Relaxed surfaces of Y2Si2O7 (P41212)

Miller indices refer to the conventional cell with roughly a = 6.7 Å, c = 12.1 Å. A slab's termination, or an adsorbate's site, needn't be the most stable one. Unless it was free, the lattice is the bulk crystal's, which may come from another functional.

A (001) slab (28 O, 8 Si and 8 Y atoms), relaxed in r2SCAN:
44
Lattice="6.6481 0 0 0 6.6481 0 0 0 27.6181" pbc="T T F"
O 3.336 3.043 7.525
Y 3.476 0.981 8.062
O 2.828 5.534 8.549
Si 3.758 4.186 8.555
O 5.296 4.551 8.729
O 5.064 1.095 9.322
O 2.117 1.337 9.711
O 3.493 3.575 10.193
Si 2.22 2.618 10.691
O 1.109 3.767 10.658
Si 5.413 0.645 10.826
Y 5.663 4.182 10.839
Y 2.099 5.896 10.753
O 0.027 6.288 10.866
O 4.27 6.228 11.444
O 5.591 2.003 11.703
O 2.368 1.933 12.159
O 1.942 5.789 13.057
O 6.224 4.519 13.221
O 3.77 3.562 13.584
Si 2.752 2.315 13.727
Y 4.137 5.718 13.735
Y 5.835 2.394 13.883
Si 0.572 5.639 13.891
O 6.202 0.238 14.034
O 3.748 1.195 14.397
O 1.382 2.465 14.561
O 0.956 5.257 15.459
O 4.382 5.328 15.915
O 5.702 2.904 16.174
Y 4.309 0.858 16.779
O 3.297 2.964 16.752
Si 4.559 3.97 16.792
Y 1.225 2.572 16.865
Si 1.104 5.942 16.928
O 2.215 0.443 16.96
O 6.479 0.251 17.425
O 1.207 4.661 17.907
O 4.908 4.419 18.296
O 4.677 1.227 18.889
Si 6.214 0.862 19.064
O 0.496 2.21 19.069
Y 6.496 4.306 19.556
O 6.636 6.367 20.094

A (101) slab (56 O, 16 Si and 16 Y atoms), relaxed in r2SCAN:
88
Lattice="6.6481 0 0 0 13.8193 0 0 0 27.2142" pbc="T T F"
O 2.451 2.215 7.719
O 5.194 1.37 7.949
O 3.669 8.763 8.464
Si 3.78 1.841 8.578
Y 0.584 1.558 8.695
O 4.741 11.737 8.743
O 3.099 5.291 8.817
O 0.615 12.236 9.02
Y 2.756 12.199 8.989
Y 1.109 5.505 9.186
O 5.577 5.72 9.225
O 1.183 7.725 9.25
O 3.065 0.59 9.496
O 4.304 3.109 9.552
Y 5.479 8.121 9.552
Si 2.599 8.476 9.623
Si 4.315 4.757 9.693
Si 5.952 11.668 9.77
O 0.73 3.439 9.978
O 2.158 9.926 10.316
O 5.954 10.139 10.411
O 0.463 0.835 10.703
O 3.545 7.684 10.711
O 2.735 12.175 11.143
O 5.713 12.524 11.213
O 4.232 4.908 11.335
Si 0.948 3.649 11.571
O 1.112 5.356 11.553
Y 2.536 0.44 11.738
Si 2.382 10.718 11.741
Si 6.044 0.222 11.753
O 6.184 7.688 11.779
O 4.682 1.059 12.017
O 2.211 2.77 12.126
Si 0.554 6.627 12.559
Y 4.088 6.716 12.624
O 3.509 9.972 12.617
O 6.483 3.251 12.652
Y 5.715 9.981 12.677
Y 4.304 3.186 12.798
O 1.148 10.803 12.806
O 0.35 0.244 13.101
O 1.9 7.324 13.124
O 6.151 5.943 13.558
O 2.827 13.157 13.656
O 3.674 5.037 14.113
O 5.224 11.776 14.09
Y 0.98 2.095 14.416
O 4.472 8.297 14.408
Y 2.391 9.119 14.537
O 3.159 2.03 14.562
O 0.185 9.128 14.598
Y 0.764 12.384 14.591
Si 3.878 12.473 14.656
O 5.535 2.511 15.088
O 1.357 4.222 15.198
O 2.86 11.412 15.436
Y 5.86 4.841 15.476
Si 2.72 5.059 15.461
Si 5.706 8.382 15.474
Si 4.272 1.632 15.644
O 4.436 13.744 15.661
O 0.908 0.373 15.88
O 2.389 6.576 16.001
O 6.059 6.925 16.071
O 3.787 4.446 16.511
O 0.221 11.416 16.503
O 2.63 8.961 16.803
O 5.482 9.174 16.898
O 4.054 1.842 17.236
Si 2.628 7.433 17.444
Si 0.991 0.524 17.521
Si 5.923 10.624 17.592
O 0.98 2.172 17.662
O 6.389 4.691 17.718
Y 2.155 10.98 17.663
O 4.507 11.375 17.964
O 2.253 13.38 17.989
Y 4.433 13.595 18.028
O 3.939 6.864 18.194
Y 6.08 6.901 18.225
O 6.423 13.81 18.397
Y 3.908 3.723 18.519
O 1.417 7.363 18.471
Si 0.456 3.44 18.636
O 0.345 10.337 18.75
O 1.87 3.911 19.265
O 5.775 3.066 19.495

A (102) slab (84 O, 24 Si and 24 Y atoms), relaxed in r2SCAN with the first 46 atoms held:
132
Lattice="6.6481 0 0 0 17.9879 0 0 0 28.6036" pbc="T T F"
O 2.979 6.713 11.998
O 6.303 17.349 12.128
O 2.403 3.897 12.514
Si 0.646 16.071 12.502
Y 1.001 11.335 12.56
Y 4.136 16.107 12.584
Si 2.296 2.298 12.76
O 5.419 4.377 12.891
O 4.553 8.874 12.891
O 3.162 11.116 12.859
O 0.449 6.407 13.053
O 1.993 16.595 13.237
O 6.199 15.161 13.271
O 0.921 9.204 13.404
O 5.55 11.462 13.394
O 3.486 1.458 13.465
O 3.669 14.083 13.478
Si 4.352 10.336 13.63
Y 5.648 1.14 13.655
O 1.098 1.958 13.859
Y 2.512 5.634 13.931
Si 6.002 5.557 13.887
O 1.331 12.908 14.126
O 4.655 6.24 14.477
Y 5.836 13.514 14.672
Si 2.678 13.591 14.716
O 4.422 17.19 14.744
Y 2.324 0.02 14.949
Si 1.028 8.812 14.974
O 0.345 5.065 15.126
O 0.162 17.69 15.139
O 2.226 7.686 15.209
O 4.245 9.944 15.2
O 2.875 3.987 15.332
O 5.317 2.553 15.367
O 3.774 12.741 15.551
O 6.486 8.032 15.744
O 1.229 10.274 15.713
O 2.095 14.771 15.713
Si 5.62 16.85 15.844
Y 0.812 3.041 16.02
Y 4.325 7.813 16.043
Si 3.97 3.077 16.101
O 5.727 15.251 16.089
O 2.979 1.799 16.476
O 6.303 12.435 16.605
O 5.926 4.731 8.035
O 2.531 9.284 8.16
Y 4.076 3.224 8.406
O 3.165 16.048 8.481
O 1.884 3.886 8.617
O 5.738 9.046 8.596
O 4.11 13.573 8.64
Y 1.118 15.922 8.646
O 6.158 2.303 8.733
O 0.542 11.291 8.684
Y 2.653 11.631 8.715
Si 0.277 3.725 8.845
Y 5.688 7.016 8.772
O 3.519 6.725 8.91
O 1.057 13.861 8.976
O 5.612 16.159 9.037
O 3.588 1.303 9.109
Si 2.571 8.058 9.133
Si 4.284 15.099 9.167
Si 6.071 10.418 9.425
O 1.2 7.145 9.595
O 1.253 17.926 9.62
O 4.624 11.121 9.82
Y 5.677 0.328 10.066
Si 2.607 0.593 10.235
O 4.28 4.086 10.396
O 0.182 4.245 10.486
Y 2.343 5.155 10.556
Si 1.023 13.651 10.556
O 2.973 8.741 10.65
O 2.215 12.556 10.837
O 4.21 14.869 10.819
O 5.319 7.325 10.946
O 0.116 10.019 10.9
O 3.696 17.679 11.025
O 1.17 15.237 11.136
O 2.013 1.731 11.257
Si 5.522 3.694 11.409
Y 4.349 12.669 11.437
O 6.492 12.985 11.402
O 5.623 2.107 11.584
Y 0.663 8.066 11.624
Si 4.011 7.954 11.65
Y 3.987 11.082 16.98
Si 0.687 11.194 16.954
O 2.299 17.041 17.02
O 3.168 6.163 17.202
Y 1.025 6.479 17.166
Si 2.198 15.454 17.194
O 5.337 17.417 17.347
O 4.494 3.911 17.468
O 0.372 1.469 17.579
O 3.44 9.129 17.703
O 1.995 11.823 17.657
O 0.886 4.279 17.785
O 5.539 6.593 17.767
Si 4.347 5.497 18.047
O 6.297 10.407 17.953
Y 5.667 13.993 18.047
O 3.506 14.903 18.118
O 0.956 15.062 18.208
Si 5.931 0.567 18.369
Y 2.353 0.832 18.537
O 1.3 8.027 18.784
O 4.577 1.222 18.983
O 4.524 12.003 19.009
Si 2.747 8.73 19.178
Si 0.96 4.049 19.437
Si 5.895 11.09 19.471
O 0.264 17.845 19.495
O 2.288 2.989 19.567
O 4.382 5.287 19.627
O 0.195 12.423 19.694
Y 2.364 12.132 19.831
Si 3.601 15.423 19.759
Y 5.977 7.517 19.888
O 3.866 7.857 19.92
O 2.834 16.845 19.87
Y 4.442 3.226 19.958
O 0.786 5.575 19.964
O 2.414 10.102 20.007
O 5.208 15.262 19.987
O 6.489 3.1 20.122
Y 0.752 15.924 20.197
O 5.855 9.864 20.443
O 2.602 14.417 20.568
